Relaxed crystal structures

Fe2CoSn (F-43m), relaxed in r2SCAN:
{"group": "F-43m", "cell": {"a": 5.972}, "sites": [["Fe", "4a", 0, 0, 0], ["Fe", "4c", 0.25, 0.25, 0.25], ["Co", "4b", 0.5, 0.5, 0.5], ["Sn", "4d", 0.75, 0.75, 0.75]]}
